Relaxed structures: In0.25Ga0.75As/In0.25Al0.4375Ga0.3125As on In0.25Ga0.75As(001)

Each layer is strained to the substrate's lattice, and an alloy is one quasirandom cell.

Bulk In0.25Al0.4375Ga0.3125As, strained in its (001) plane (7 Al, 16 As, 5 Ga and 4 In atoms), relaxed in r2SCAN+rVV10:
32
Lattice="8.1459 0 0 0 8.1459 0 0 0 11.5376" pbc="T T T"
Ga 4.127 0.016 0.746
Al 8.105 0.011 0.746
Ga 4.121 4.057 0.748
Ga 8.099 4.054 0.75
As 2.03 0.091 2.056
As 2.036 3.985 2.084
As 6.11 4.073 2.213
As 6.13 8.145 2.188
Ga 2.019 2.021 3.569
Al 6.121 2.021 3.579
In 2.013 6.124 3.586
Al 6.124 6.124 3.585
As 4.081 1.942 4.934
As 8.127 2.035 5.019
As 4.179 6.209 5.025
As 8.028 6.107 5.112
Al 4.12 0.024 6.463
Al 8.1 0.018 6.465
In 4.126 4.052 6.464
Al 8.091 4.052 6.465
As 2.039 0.001 7.752
As 1.938 4.074 7.839
As 6.111 0.013 7.956
As 6.206 4.066 8.042
In 2.023 2.016 9.396
Ga 6.126 2.024 9.404
In 2.024 6.131 9.4
Al 6.126 6.126 9.411
As 4.175 2.036 10.876
As 8.044 2.022 10.901
As 4.165 6.11 10.9
As 8.053 6.118 10.925

A superlattice of the two layers (10 Al, 48 As, 26 Ga and 12 In atoms), relaxed in r2SCAN:
96
Lattice="8.1459 0 0 0 8.1459 0 0 0 34.5912" pbc="T T T"
Ga 4.132 0.029 0.697
In 8.099 0.032 0.679
Ga 4.12 4.05 0.7
Ga 8.097 4.043 0.68
As 2.029 4.066 1.985
As 2.133 0.006 2.064
As 6.111 4.036 2.184
As 6.026 0.031 2.263
In 2.046 2.058 3.628
In 2.046 6.088 3.612
Ga 6.093 6.092 3.589
Ga 6.09 2.05 3.676
As 8.06 2.035 5.14
As 4.18 6.096 5.104
As 8.034 6.108 5.084
As 4.15 2.045 5.163
Ga 4.117 4.093 6.508
Ga 8.092 4.093 6.506
Ga 4.12 8.121 6.511
Ga 8.094 8.122 6.508
As 2.044 4.161 7.819
As 2.034 8.052 7.841
As 6.093 4.074 7.948
As 6.108 8.144 7.97
In 2.055 2.046 9.344
Ga 6.093 2.051 9.347
Ga 2.054 6.092 9.325
Ga 6.097 6.095 9.34
As 8.138 6.025 10.692
As 8.038 2.124 10.789
As 4.089 6.11 10.768
As 4.182 2.03 10.865
Ga 4.119 4.095 12.208
Ga 8.087 4.101 12.209
Ga 4.133 8.119 12.227
In 8.092 8.118 12.236
As 2.032 4.079 13.497
As 2.14 8.14 13.605
As 6.097 4.109 13.704
As 6.013 8.115 13.81
In 2.055 2.071 15.14
Ga 6.08 2.066 15.12
In 2.055 6.076 15.155
Ga 6.079 6.082 15.208
As 8.033 2.047 16.593
As 4.177 2.065 16.653
As 4.147 6.083 16.712
As 8.061 6.094 16.654
Ga 4.124 0.023 18.039
Al 8.1 0.021 17.982
Ga 8.094 4.046 18.035
Ga 4.121 4.05 18.092
As 2.012 0.097 19.327
As 2.021 3.98 19.389
As 6.142 0.003 19.459
As 6.123 4.069 19.522
Ga 2.008 2.015 20.861
Al 6.127 2.013 20.87
In 2.003 6.133 20.87
Al 6.13 6.132 20.869
As 4.081 1.938 22.217
As 8.124 2.032 22.315
As 4.178 6.211 22.302
As 8.026 6.11 22.402
Al 4.122 0.021 23.746
In 4.127 4.052 23.748
Al 8.1 0.017 23.75
Al 8.092 4.053 23.753
As 2.038 0.001 25.029
As 1.937 4.074 25.129
As 6.115 0.012 25.235
As 6.21 4.067 25.332
In 2.015 2.008 26.68
Ga 6.133 2.016 26.688
In 2.016 6.14 26.683
Al 6.134 6.134 26.694
As 4.175 2.023 28.142
As 8.044 2.01 28.203
As 4.167 6.126 28.164
As 8.053 6.135 28.224
Ga 4.121 4.061 29.514
Ga 4.127 0.016 29.572
Al 8.106 0.012 29.618
Ga 8.101 4.059 29.569
As 2.055 0.091 30.919
As 2.065 3.992 30.863
As 6.081 4.076 30.992
As 6.105 8.143 31.052
Ga 2.074 2.064 32.385
Al 6.091 2.06 32.393
In 2.069 6.092 32.413
Al 6.085 6.087 32.409
As 8.142 2.134 33.73
As 4.097 2.046 33.838
As 8.038 6.012 33.838
As 4.19 6.108 33.941
